Relaxed structures from a DFT study of these cases:
- HfCl4 adsorbed on a full inhibitor layer of hexafluoroacetylacetone (enol) (bound by Hhfac → C5HO2F6* + ½ H2; 2.0 per nm²) on bare W(110)
- the reaction HfCl4 → HfCl3* + Cl* at a full inhibitor layer of hexafluoroacetylacetone (enol) (bound by Hhfac → C5HO2F6* + ½ H2; 2.0 per nm²) on bare W(110)
- HfCl4 adsorbed on a full inhibitor layer of hexafluoroacetylacetone (enol) (bound by Hhfac → C5HO2F6* + ½ H2; 2.0 per nm²), less one molecule per cell, on bare W(110)
- the reaction HfCl4 → HfCl3* + Cl* at a full inhibitor layer of hexafluoroacetylacetone (enol) (bound by Hhfac → C5HO2F6* + ½ H2; 2.0 per nm²), less one molecule per cell, on bare W(110)

They can include metastable forms and reference structures, such as a clean host or a free molecule. Learned potentials proposed many of the starting structures, and made any amorphous part.

A slab (C15Cl4F18H3HfO6W84), relaxed in r2SCAN+rVV10 with the first 42 atoms held:
131
Lattice="12.9382 0 0 -5.9863 11.47 0 0 0 25" pbc="T T F"
W 3.862 0.273 6
W 11.586 0.819 6
W 6.373 1.365 6
W 1.159 1.912 6
W 8.883 2.458 6
W 3.669 3.004 6
W -1.545 3.55 6
W 6.179 4.096 6
W 0.965 4.643 6
W 8.69 5.189 6
W 3.476 5.735 6
W -1.738 6.281 6
W 5.986 6.827 6
W 0.772 7.374 6
W 8.497 7.92 6
W 3.283 8.466 6
W -1.931 9.012 6
W 5.793 9.558 6
W 0.579 10.104 6
W -4.635 10.651 6
W 3.09 11.197 6
W 0 0 8.235
W 7.724 0.546 8.235
W 2.51 1.092 8.235
W 10.235 1.639 8.235
W 5.021 2.185 8.235
W -0.193 2.731 8.235
W 7.531 3.277 8.235
W 2.317 3.823 8.235
W 10.042 4.37 8.235
W 4.828 4.916 8.235
W -0.386 5.462 8.235
W 7.338 6.008 8.235
W 2.124 6.554 8.235
W -3.09 7.101 8.235
W 4.635 7.647 8.235
W -0.579 8.193 8.235
W 7.145 8.739 8.235
W 1.931 9.285 8.235
W -3.283 9.832 8.235
W 4.441 10.378 8.235
W -0.772 10.924 8.235
W 11.587 0.832 10.434
W 8.663 5.193 10.444
W 5.991 6.811 10.449
W 0.757 7.383 10.445
W 5.775 9.58 10.445
W 0.579 10.108 10.436
W 3.871 0.296 10.484
W 6.387 1.371 10.493
W 1.157 1.9 10.487
W 8.89 2.46 10.524
W 3.666 3.001 10.481
W -1.543 3.541 10.506
W 6.172 4.08 10.466
W 0.964 4.628 10.487
W 3.475 5.731 10.5
W -1.735 6.268 10.455
W 8.51 7.931 10.467
W 3.277 8.442 10.497
W -1.926 9.026 10.47
W -4.615 10.646 10.494
W 3.076 11.185 10.48
W -0.561 8.187 12.545
W 7.726 0.484 12.632
W 4.821 4.882 12.646
W 7.317 5.997 12.591
W 7.098 8.701 12.603
W -3.177 9.833 12.647
W 4.474 10.376 12.6
W 2.548 1.066 12.661
W 10.261 1.533 12.699
W -0.185 2.729 12.692
W 2.265 3.781 12.659
W 10.002 4.513 12.653
W -0.383 5.51 12.679
W 2.022 6.525 12.688
W -3.12 7.115 12.654
W 4.749 7.619 12.704
W 1.938 9.254 12.748
W -0.703 10.907 12.667
W 6.892 11.467 12.717
W 4.995 2.189 12.751
W 7.488 3.303 12.771
O 8.754 1.505 14.126
O 11.166 2.714 14.172
O 4.297 6.286 14.241
O 4.222 9.033 14.18
O -3.584 8.5 14.279
C 10.516 3.87 14.638
C 7.987 8.567 14.62
O -3.611 11.407 14.575
C 8.182 2.665 14.742
C 9.067 3.837 14.695
C 2.944 6.344 14.656
C 2.299 7.658 14.735
C 2.899 9.003 14.725
C -4.969 11.178 14.708
C 0.087 0.807 14.833
C 7.369 9.87 14.766
F 7.29 6.259 14.935
F -0.459 5.143 15.019
F 0.612 2.032 15.146
F 2.316 4.071 15.091
Cl -0.832 10.305 15.097
Cl 4.575 2.14 15.161
H 8.669 4.661 15.275
H 1.383 7.623 15.319
H 6.419 9.84 15.285
C -1.624 4.617 15.648
C 7.557 7.503 15.6
F 11.972 0.609 15.653
C 2.665 5.296 15.7
F 3.446 10.946 15.945
C 7.75 2.296 16.137
F -2.264 5.665 16.139
C 2.949 9.707 16.056
F 7.134 1.115 16.169
F 6.427 7.783 16.223
F 3.731 5.019 16.439
F 1.653 5.596 16.498
F 8.486 7.167 16.477
Hf 3.523 0.224 16.583
F -1.154 3.878 16.639
F 1.745 9.775 16.629
F 6.956 3.24 16.661
F 8.829 2.196 16.948
F 3.764 9.038 16.906
F 2.249 1.525 17.059
Cl -3.584 9.828 17.422
Cl 5.061 0.503 18.297

A slab (C15Cl4F18H3HfO6W84), relaxed in r2SCAN+rVV10 with the first 42 atoms held:
131
Lattice="12.9382 0 0 -5.9863 11.47 0 0 0 25" pbc="T T F"
W 3.862 0.273 6
W 11.586 0.819 6
W 6.373 1.365 6
W 1.159 1.912 6
W 8.883 2.458 6
W 3.669 3.004 6
W -1.545 3.55 6
W 6.179 4.096 6
W 0.965 4.643 6
W 8.69 5.189 6
W 3.476 5.735 6
W -1.738 6.281 6
W 5.986 6.827 6
W 0.772 7.374 6
W 8.497 7.92 6
W 3.283 8.466 6
W -1.931 9.012 6
W 5.793 9.558 6
W 0.579 10.104 6
W -4.635 10.651 6
W 3.09 11.197 6
W 0 0 8.235
W 7.724 0.546 8.235
W 2.51 1.092 8.235
W 10.235 1.639 8.235
W 5.021 2.185 8.235
W -0.193 2.731 8.235
W 7.531 3.277 8.235
W 2.317 3.823 8.235
W 10.042 4.37 8.235
W 4.828 4.916 8.235
W -0.386 5.462 8.235
W 7.338 6.008 8.235
W 2.124 6.554 8.235
W -3.09 7.101 8.235
W 4.635 7.647 8.235
W -0.579 8.193 8.235
W 7.145 8.739 8.235
W 1.931 9.285 8.235
W -3.283 9.832 8.235
W 4.441 10.378 8.235
W -0.772 10.924 8.235
W 11.589 0.824 10.429
W 6.175 4.1 10.444
W 8.666 5.195 10.445
W 0.755 7.382 10.445
W 5.77 9.566 10.432
W 0.577 10.113 10.448
W 3.859 0.272 10.482
W 6.377 1.376 10.488
W 1.163 1.904 10.494
W 8.888 2.461 10.525
W 3.666 3.006 10.48
W -1.547 3.534 10.511
W 0.967 4.627 10.49
W 3.471 5.731 10.509
W -1.737 6.26 10.456
W 5.989 6.812 10.452
W 8.52 7.932 10.473
W 3.271 8.44 10.504
W -1.923 9.019 10.464
W -4.618 10.645 10.506
W 3.074 11.191 10.492
W -0.572 8.188 12.53
W 4.991 2.163 12.614
W 7.331 5.99 12.589
W 7.102 8.697 12.611
W 4.5 10.38 12.583
W 7.755 0.505 12.652
W 2.563 1.094 12.679
W 10.304 1.512 12.734
W -0.197 2.756 12.678
W 7.491 3.319 12.739
W 2.264 3.774 12.702
W 10 4.485 12.663
W 4.834 4.877 12.65
W -0.392 5.5 12.682
W 2.009 6.524 12.694
W -3.118 7.101 12.663
W 4.749 7.61 12.701
W -3.161 9.841 12.724
W -0.709 10.927 12.675
W 6.913 11.42 12.671
W 1.918 9.258 12.767
O 8.798 1.356 14.241
O 4.312 6.29 14.246
O 4.215 9.041 14.166
O 11.26 2.597 14.267
O -3.631 8.495 14.298
O -3.721 11.274 14.285
C 10.553 3.762 14.637
C 7.936 8.574 14.629
C -5.1 11.227 14.643
C 8.19 2.56 14.683
C 9.095 3.723 14.692
C 2.959 6.343 14.653
C 2.3 7.655 14.718
C 2.899 9.005 14.726
C 7.272 9.87 14.674
F 2.481 4.053 15.141
F -0.502 5.148 15.071
F 7.464 6.263 15.082
H 6.321 9.82 15.194
H 8.696 4.553 15.26
H 1.387 7.61 15.306
Cl -0.88 10.332 15.259
F 0.979 1.854 15.749
C -1.65 4.573 15.653
C 2.709 5.317 15.719
C 7.532 7.551 15.65
C 0.606 0.568 15.88
F 6.651 1.241 15.937
C 7.525 2.347 16.005
F 3.477 10.89 16.043
F -2.363 5.594 16.118
C 2.964 9.657 16.079
F 12.233 0.547 16.17
F 6.327 7.766 16.162
F 6.789 3.384 16.383
F 3.761 5.142 16.515
F 1.646 5.569 16.47
F 8.411 7.43 16.643
F 1.737 9.726 16.641
F -1.185 3.867 16.678
F 3.736 8.937 16.924
F 1.259 0.083 16.958
F 8.381 2.054 16.982
Cl 3.856 2.022 17.247
Hf 5.041 0.066 17.351
Cl -2.341 10.045 18.396
Cl 6.704 0.255 18.935

A slab (C15Cl4F18H3HfO6W84), relaxed in r2SCAN+rVV10 with the first 42 atoms held:
131
Lattice="12.9382 0 0 -5.9863 11.47 0 0 0 25" pbc="T T F"
W 3.862 0.273 6
W 11.586 0.819 6
W 6.373 1.365 6
W 1.159 1.912 6
W 8.883 2.458 6
W 3.669 3.004 6
W -1.545 3.55 6
W 6.179 4.096 6
W 0.965 4.643 6
W 8.69 5.189 6
W 3.476 5.735 6
W -1.738 6.281 6
W 5.986 6.827 6
W 0.772 7.374 6
W 8.497 7.92 6
W 3.283 8.466 6
W -1.931 9.012 6
W 5.793 9.558 6
W 0.579 10.104 6
W -4.635 10.651 6
W 3.09 11.197 6
W 0 0 8.235
W 7.724 0.546 8.235
W 2.51 1.092 8.235
W 10.235 1.639 8.235
W 5.021 2.185 8.235
W -0.193 2.731 8.235
W 7.531 3.277 8.235
W 2.317 3.823 8.235
W 10.042 4.37 8.235
W 4.828 4.916 8.235
W -0.386 5.462 8.235
W 7.338 6.008 8.235
W 2.124 6.554 8.235
W -3.09 7.101 8.235
W 4.635 7.647 8.235
W -0.579 8.193 8.235
W 7.145 8.739 8.235
W 1.931 9.285 8.235
W -3.283 9.832 8.235
W 4.441 10.378 8.235
W -0.772 10.924 8.235
W 11.586 0.822 10.433
W 6.178 4.1 10.443
W 8.669 5.194 10.446
W 0.754 7.382 10.447
W 5.768 9.567 10.434
W 0.574 10.114 10.45
W 3.86 0.27 10.479
W 6.38 1.378 10.489
W 1.161 1.904 10.492
W 8.89 2.46 10.525
W 3.668 3.007 10.475
W -1.545 3.533 10.513
W 0.967 4.628 10.49
W 3.471 5.732 10.508
W -1.736 6.259 10.456
W 5.99 6.813 10.451
W 8.519 7.931 10.474
W 3.269 8.441 10.504
W -1.925 9.015 10.461
W -4.622 10.644 10.502
W 3.072 11.191 10.497
W -0.574 8.19 12.536
W 4.997 2.164 12.612
W 4.84 4.875 12.642
W 7.335 5.991 12.589
W 7.1 8.699 12.613
W 4.496 10.374 12.595
W 7.746 0.506 12.659
W 2.56 1.104 12.657
W 10.296 1.511 12.743
W -0.197 2.755 12.678
W 7.5 3.322 12.738
W 2.27 3.776 12.701
W 10.007 4.486 12.662
W -0.389 5.505 12.686
W 2.014 6.522 12.697
W -3.117 7.105 12.666
W 4.747 7.614 12.697
W -3.167 9.837 12.721
W -0.72 10.92 12.663
W 6.905 11.42 12.677
W 1.911 9.255 12.764
O 8.775 1.381 14.243
O 4.341 6.284 14.245
O 4.25 9.035 14.201
O -3.762 11.273 14.235
O 11.262 2.599 14.271
O -3.64 8.498 14.302
C 10.559 3.766 14.641
C 7.925 8.574 14.633
C 8.183 2.596 14.692
C 9.106 3.735 14.712
C 2.989 6.33 14.652
C 2.325 7.639 14.73
C 2.918 8.993 14.708
C 7.257 9.868 14.686
C -5.123 11.227 14.65
F 2.559 4.016 15.091
F -0.495 5.163 15.055
F 7.444 6.262 15.069
H 6.304 9.815 15.203
H 8.715 4.572 15.275
H 1.415 7.588 15.324
Cl -1.155 10.579 15.393
C -1.639 4.585 15.649
C 7.522 7.544 15.648
F 1.015 1.863 15.728
C 2.75 5.279 15.698
C 0.649 0.578 15.893
F 6.498 1.439 15.889
C 7.439 2.396 15.982
C 2.892 9.731 16.016
F 3.606 10.845 16.006
F -2.349 5.607 16.114
F 6.322 7.76 16.172
F 12.294 0.559 16.252
F 1.583 10.102 16.312
F 6.828 3.533 16.356
F 1.674 5.481 16.438
F 3.797 5.104 16.499
F 8.407 7.41 16.634
F -1.162 3.886 16.671
F 1.364 0.109 16.936
F 8.264 2.031 16.984
F 3.301 8.991 17.056
Hf -0.588 9.89 17.581
Cl 0.094 7.691 17.724
Cl -2.66 9.781 18.545
Cl 0.556 11.311 18.984

A slab (C15Cl4F18H3HfO6W84), relaxed in r2SCAN+rVV10 with the first 42 atoms held:
131
Lattice="12.9382 0 0 -5.9863 11.47 0 0 0 25" pbc="T T F"
W 3.862 0.273 6
W 11.586 0.819 6
W 6.373 1.365 6
W 1.159 1.912 6
W 8.883 2.458 6
W 3.669 3.004 6
W -1.545 3.55 6
W 6.179 4.096 6
W 0.965 4.643 6
W 8.69 5.189 6
W 3.476 5.735 6
W -1.738 6.281 6
W 5.986 6.827 6
W 0.772 7.374 6
W 8.497 7.92 6
W 3.283 8.466 6
W -1.931 9.012 6
W 5.793 9.558 6
W 0.579 10.104 6
W -4.635 10.651 6
W 3.09 11.197 6
W 0 0 8.235
W 7.724 0.546 8.235
W 2.51 1.092 8.235
W 10.235 1.639 8.235
W 5.021 2.185 8.235
W -0.193 2.731 8.235
W 7.531 3.277 8.235
W 2.317 3.823 8.235
W 10.042 4.37 8.235
W 4.828 4.916 8.235
W -0.386 5.462 8.235
W 7.338 6.008 8.235
W 2.124 6.554 8.235
W -3.09 7.101 8.235
W 4.635 7.647 8.235
W -0.579 8.193 8.235
W 7.145 8.739 8.235
W 1.931 9.285 8.235
W -3.283 9.832 8.235
W 4.441 10.378 8.235
W -0.772 10.924 8.235
W 11.588 0.824 10.43
W 6.176 4.1 10.443
W 8.666 5.195 10.445
W 0.755 7.382 10.446
W 5.769 9.567 10.431
W 0.577 10.113 10.448
W 3.859 0.272 10.482
W 6.378 1.376 10.489
W 1.162 1.904 10.494
W 8.889 2.462 10.524
W 3.666 3.005 10.48
W -1.547 3.534 10.51
W 0.967 4.626 10.49
W 3.471 5.73 10.508
W -1.737 6.259 10.456
W 5.989 6.812 10.451
W 8.519 7.932 10.473
W 3.271 8.439 10.503
W -1.923 9.019 10.464
W -4.619 10.645 10.506
W 3.073 11.19 10.493
W -0.573 8.186 12.532
W 4.991 2.164 12.612
W 4.835 4.877 12.65
W 7.331 5.991 12.59
W 7.1 8.699 12.61
W 4.497 10.381 12.583
W 7.753 0.506 12.653
W 2.562 1.092 12.68
W 10.302 1.513 12.734
W -0.199 2.755 12.677
W 7.491 3.321 12.741
W 2.263 3.772 12.704
W 10.001 4.486 12.662
W -0.392 5.5 12.682
W 2.01 6.52 12.693
W -3.12 7.103 12.664
W 4.747 7.612 12.7
W -3.162 9.841 12.722
W -0.71 10.925 12.676
W 6.912 11.42 12.673
W 1.916 9.257 12.771
O 8.795 1.365 14.241
O 4.317 6.287 14.247
O 4.208 9.041 14.167
O 11.261 2.594 14.27
O -3.629 8.495 14.298
O -3.716 11.273 14.288
C 10.557 3.762 14.636
C 7.938 8.573 14.627
C -5.096 11.226 14.643
C 8.19 2.57 14.685
C 9.099 3.729 14.694
C 2.962 6.335 14.652
C 2.299 7.643 14.72
C 2.891 8.997 14.728
C 7.274 9.87 14.674
F 2.48 4.044 15.137
F -0.497 5.148 15.068
F 7.461 6.263 15.079
H 6.323 9.82 15.195
H 8.704 4.562 15.262
H 1.385 7.595 15.306
Cl -0.875 10.347 15.263
C 7.533 7.55 15.648
C -1.644 4.573 15.651
C 2.714 5.306 15.716
F 0.986 1.851 15.755
C 0.611 0.565 15.883
F 6.644 1.258 15.94
C 7.523 2.359 16.006
F 3.419 10.899 16.043
F -2.354 5.596 16.118
C 2.953 9.647 16.082
F 12.24 0.545 16.175
F 6.331 7.767 16.164
F 6.793 3.401 16.383
F 3.77 5.127 16.505
F 1.656 5.557 16.474
F 8.414 7.426 16.638
F -1.179 3.867 16.675
F 1.733 9.669 16.662
F 3.763 8.954 16.912
F 1.266 0.076 16.958
F 8.378 2.065 16.985
Cl 3.86 2.022 17.301
Hf 5.043 0.063 17.363
Cl -2.331 10.031 18.403
Cl 6.723 0.234 18.93

A slab (C15F18H3O6W84), relaxed in r2SCAN+rVV10 with the first 42 atoms held:
126
Lattice="12.9382 0 0 -5.9863 11.47 0 0 0 25" pbc="T T F"
W 3.862 0.273 6
W 11.586 0.819 6
W 6.373 1.365 6
W 1.159 1.912 6
W 8.883 2.458 6
W 3.669 3.004 6
W -1.545 3.55 6
W 6.179 4.096 6
W 0.965 4.643 6
W 8.69 5.189 6
W 3.476 5.735 6
W -1.738 6.281 6
W 5.986 6.827 6
W 0.772 7.374 6
W 8.497 7.92 6
W 3.283 8.466 6
W -1.931 9.012 6
W 5.793 9.558 6
W 0.579 10.104 6
W -4.635 10.651 6
W 3.09 11.197 6
W 0 0 8.235
W 7.724 0.546 8.235
W 2.51 1.092 8.235
W 10.235 1.639 8.235
W 5.021 2.185 8.235
W -0.193 2.731 8.235
W 7.531 3.277 8.235
W 2.317 3.823 8.235
W 10.042 4.37 8.235
W 4.828 4.916 8.235
W -0.386 5.462 8.235
W 7.338 6.008 8.235
W 2.124 6.554 8.235
W -3.09 7.101 8.235
W 4.635 7.647 8.235
W -0.579 8.193 8.235
W 7.145 8.739 8.235
W 1.931 9.285 8.235
W -3.283 9.832 8.235
W 4.441 10.378 8.235
W -0.772 10.924 8.235
W 11.589 0.822 10.435
W 6.175 4.104 10.443
W 8.668 5.195 10.445
W 0.753 7.38 10.448
W 5.77 9.569 10.434
W 0.572 10.111 10.439
W 3.856 0.27 10.475
W 6.384 1.388 10.475
W 1.163 1.905 10.497
W 8.892 2.462 10.523
W 3.666 3.006 10.482
W -1.546 3.533 10.513
W 0.967 4.627 10.494
W 3.472 5.732 10.512
W -1.735 6.256 10.459
W 5.99 6.814 10.452
W 8.52 7.931 10.477
W 3.272 8.441 10.509
W -1.926 9.008 10.457
W -4.621 10.646 10.51
W 3.074 11.19 10.494
W 5 2.157 12.612
W 4.836 4.876 12.65
W 7.334 5.993 12.592
W -0.583 8.2 12.551
W 7.108 8.704 12.61
W 4.498 10.373 12.595
W -0.709 10.914 12.59
W 7.743 0.504 12.652
W 2.572 1.083 12.683
W 10.3 1.507 12.737
W -0.198 2.754 12.68
W 7.496 3.321 12.729
W 2.264 3.771 12.708
W 9.998 4.482 12.666
W -0.391 5.508 12.684
W 2.008 6.526 12.697
W -3.115 7.097 12.668
W 4.748 7.619 12.7
W 6.926 11.422 12.683
W 1.897 9.272 12.773
W -3.128 9.836 12.753
O 8.774 1.365 14.228
O 4.305 6.292 14.237
O 4.245 9.043 14.196
O 11.245 2.6 14.267
O -3.619 8.48 14.31
O -3.665 11.254 14.292
C 10.528 3.758 14.646
C 7.945 8.57 14.625
C 8.164 2.563 14.681
C 9.074 3.709 14.727
C 2.955 6.357 14.656
C 2.307 7.672 14.724
C 2.913 9.019 14.706
C 7.299 9.877 14.674
C -5.043 11.222 14.652
F 2.495 4.059 15.126
F -0.521 5.145 15.06
F 7.446 6.262 15.061
H 6.349 9.844 15.198
H 8.674 4.539 15.294
H 1.397 7.639 15.316
C 7.519 7.548 15.639
C -1.667 4.573 15.654
C 2.705 5.324 15.716
F 6.457 1.336 15.774
F 1.116 1.831 15.781
C 0.706 0.555 15.907
C 7.355 2.322 15.93
C 2.873 9.743 16.027
F 3.543 10.9 15.989
F -2.373 5.597 16.12
F 6.312 7.771 16.138
F 12.339 0.57 16.218
F 6.689 3.44 16.273
F 1.609 9.989 16.403
F 3.749 5.147 16.519
F 1.632 5.562 16.455
F 8.385 7.411 16.639
F -1.192 3.87 16.675
F 1.369 0.038 16.96
F 8.135 1.98 16.973
F 3.443 8.997 17.004

A slab (C15Cl4F18H3HfO6W84), relaxed in r2SCAN+rVV10 with the first 42 atoms held:
131
Lattice="12.9382 0 0 -5.9863 11.47 0 0 0 25" pbc="T T F"
W 3.862 0.273 6
W 11.586 0.819 6
W 6.373 1.365 6
W 1.159 1.912 6
W 8.883 2.458 6
W 3.669 3.004 6
W -1.545 3.55 6
W 6.179 4.096 6
W 0.965 4.643 6
W 8.69 5.189 6
W 3.476 5.735 6
W -1.738 6.281 6
W 5.986 6.827 6
W 0.772 7.374 6
W 8.497 7.92 6
W 3.283 8.466 6
W -1.931 9.012 6
W 5.793 9.558 6
W 0.579 10.104 6
W -4.635 10.651 6
W 3.09 11.197 6
W 0 0 8.235
W 7.724 0.546 8.235
W 2.51 1.092 8.235
W 10.235 1.639 8.235
W 5.021 2.185 8.235
W -0.193 2.731 8.235
W 7.531 3.277 8.235
W 2.317 3.823 8.235
W 10.042 4.37 8.235
W 4.828 4.916 8.235
W -0.386 5.462 8.235
W 7.338 6.008 8.235
W 2.124 6.554 8.235
W -3.09 7.101 8.235
W 4.635 7.647 8.235
W -0.579 8.193 8.235
W 7.145 8.739 8.235
W 1.931 9.285 8.235
W -3.283 9.832 8.235
W 4.441 10.378 8.235
W -0.772 10.924 8.235
W 11.598 0.829 10.442
W 8.661 5.195 10.449
W 5.771 9.574 10.439
W 0.574 10.113 10.431
W 3.871 0.279 10.47
W 6.387 1.371 10.492
W 1.146 1.887 10.477
W 8.895 2.468 10.516
W 3.669 3.002 10.47
W -1.556 3.54 10.506
W 6.172 4.09 10.485
W 0.956 4.644 10.47
W 3.481 5.752 10.499
W -1.737 6.264 10.456
W 5.983 6.798 10.47
W 0.762 7.385 10.453
W 8.508 7.92 10.464
W 3.273 8.446 10.508
W -1.927 9.023 10.469
W -4.622 10.647 10.495
W 3.08 11.203 10.477
W 2.301 3.862 12.534
W 7.722 0.515 12.623
W 7.305 5.965 12.62
W -0.562 8.187 12.552
W 7.111 8.693 12.601
W 4.508 10.391 12.583
W 2.499 1.061 12.694
W 10.317 1.544 12.741
W 4.978 2.141 12.681
W -0.217 2.696 12.672
W 10.033 4.505 12.659
W -0.369 5.52 12.672
W -3.108 7.105 12.652
W 4.731 7.625 12.715
W 1.916 9.295 12.707
W -3.191 9.853 12.653
W -0.715 10.918 12.691
W 7.57 3.318 12.766
W 4.798 4.877 12.761
W 2.033 6.535 12.758
W 6.938 11.369 12.75
O 8.741 1.538 14.112
O 4.321 9.102 14.198
O 11.271 2.548 14.323
O 4.141 6.388 14.269
O -3.581 8.497 14.27
Cl 1.556 2.754 14.523
C 10.643 3.764 14.647
C 2.25 7.917 14.647
C 7.981 8.515 14.592
C 7.277 9.797 14.614
C 9.198 3.815 14.737
C 2.978 9.189 14.662
O -3.735 11.32 14.674
C 8.227 2.713 14.759
C 2.809 6.545 14.776
C -5.165 11.186 14.826
Cl 4.849 3.224 14.922
F -0.358 5.125 15.005
F 7.444 6.213 15.041
H 6.317 9.678 15.107
Hf 3.984 0.775 15.202
H 1.332 7.979 15.225
Cl -0.786 10.187 15.241
H 8.849 4.67 15.3
C -1.504 4.564 15.634
C 7.602 7.5 15.63
F 3.475 11.166 15.851
C 3.018 9.916 15.983
F 6.864 1.319 16.122
C 7.733 2.362 16.136
F -2.165 5.603 16.127
C 0.38 0.122 16.231
F 2.77 4.643 16.249
C 2.671 5.975 16.173
F 6.438 7.74 16.212
F 11.984 0.08 16.319
F 0.769 1.333 16.64
F -1.006 3.846 16.63
F 8.533 7.32 16.559
F 1.815 9.969 16.567
F 7.134 3.41 16.714
F 1.486 6.312 16.711
F 3.852 9.289 16.837
F 8.743 1.999 16.944
F 3.638 6.476 16.964
F -5.108 10.714 17.137
Cl 3.814 1.275 17.484

A slab (C15Cl4F18H3HfO6W84), relaxed in r2SCAN+rVV10 with the first 42 atoms held:
131
Lattice="12.9382 0 0 -5.9863 11.47 0 0 0 25" pbc="T T F"
W 3.862 0.273 6
W 11.586 0.819 6
W 6.373 1.365 6
W 1.159 1.912 6
W 8.883 2.458 6
W 3.669 3.004 6
W -1.545 3.55 6
W 6.179 4.096 6
W 0.965 4.643 6
W 8.69 5.189 6
W 3.476 5.735 6
W -1.738 6.281 6
W 5.986 6.827 6
W 0.772 7.374 6
W 8.497 7.92 6
W 3.283 8.466 6
W -1.931 9.012 6
W 5.793 9.558 6
W 0.579 10.104 6
W -4.635 10.651 6
W 3.09 11.197 6
W 0 0 8.235
W 7.724 0.546 8.235
W 2.51 1.092 8.235
W 10.235 1.639 8.235
W 5.021 2.185 8.235
W -0.193 2.731 8.235
W 7.531 3.277 8.235
W 2.317 3.823 8.235
W 10.042 4.37 8.235
W 4.828 4.916 8.235
W -0.386 5.462 8.235
W 7.338 6.008 8.235
W 2.124 6.554 8.235
W -3.09 7.101 8.235
W 4.635 7.647 8.235
W -0.579 8.193 8.235
W 7.145 8.739 8.235
W 1.931 9.285 8.235
W -3.283 9.832 8.235
W 4.441 10.378 8.235
W -0.772 10.924 8.235
W 11.594 0.832 10.443
W 8.661 5.192 10.447
W 0.765 7.378 10.447
W 5.77 9.58 10.437
W 0.579 10.103 10.427
W 3.869 0.28 10.481
W 6.38 1.373 10.507
W 1.15 1.893 10.485
W 8.888 2.469 10.524
W 3.669 2.992 10.48
W -1.559 3.542 10.506
W 6.17 4.083 10.486
W 0.961 4.637 10.476
W 3.484 5.744 10.491
W -1.729 6.271 10.459
W 5.99 6.806 10.451
W 8.512 7.92 10.457
W 3.275 8.449 10.507
W -1.925 9.015 10.459
W -4.625 10.651 10.492
W 3.079 11.207 10.476
W 7.728 0.512 12.641
W 2.32 3.865 12.578
W 7.314 5.978 12.597
W -0.591 8.178 12.597
W 7.111 8.691 12.593
W 4.507 10.391 12.598
W -0.68 10.89 12.645
W 2.506 1.067 12.69
W 10.314 1.546 12.738
W -0.21 2.692 12.668
W 10.027 4.515 12.651
W 4.787 4.881 12.685
W -0.364 5.532 12.679
W 2.047 6.529 12.748
W -3.118 7.118 12.653
W 4.748 7.63 12.686
W 1.944 9.294 12.696
W -3.229 9.871 12.655
W 6.933 11.367 12.744
W 4.988 2.171 12.765
W 7.536 3.315 12.798
O 8.754 1.538 14.12
O 4.236 6.357 14.239
O 4.396 9.085 14.212
O 11.259 2.57 14.302
O -3.613 8.464 14.279
Cl 1.515 2.725 14.515
O -3.694 11.177 14.523
C 10.634 3.786 14.629
C 2.337 7.885 14.645
C 7.945 8.484 14.592
C 3.048 9.171 14.643
C 7.257 9.775 14.628
C 9.185 3.831 14.705
C 2.913 6.523 14.746
C 8.24 2.707 14.779
C -5.117 11.127 14.802
Cl -0.638 9.379 14.87
F -0.372 5.141 14.991
F 7.382 6.184 15.015
Hf 4.182 0.167 15.132
H 6.303 9.692 15.141
H 1.432 7.926 15.244
Cl 4.768 2.498 15.268
H 8.834 4.68 15.277
C -1.517 4.576 15.624
C 7.553 7.463 15.618
F 3.638 11.125 15.833
C 3.06 9.919 15.956
F 3.06 4.588 16.118
F -2.177 5.613 16.122
C 2.787 5.898 16.113
C 0.591 0.143 16.225
C 7.872 2.359 16.2
F 6.394 7.709 16.202
F 12.31 0.675 16.32
F 7.163 1.225 16.298
F 8.484 7.263 16.544
F 1.831 10.082 16.455
F -1.016 3.854 16.614
F 1.554 6.065 16.616
F 1.491 1.049 16.656
F 7.187 3.359 16.771
F 8.987 2.175 16.941
F 3.783 9.245 16.873
F 3.655 6.47 16.967
F -5.332 10.594 17.113
Cl -1.616 11.244 17.446
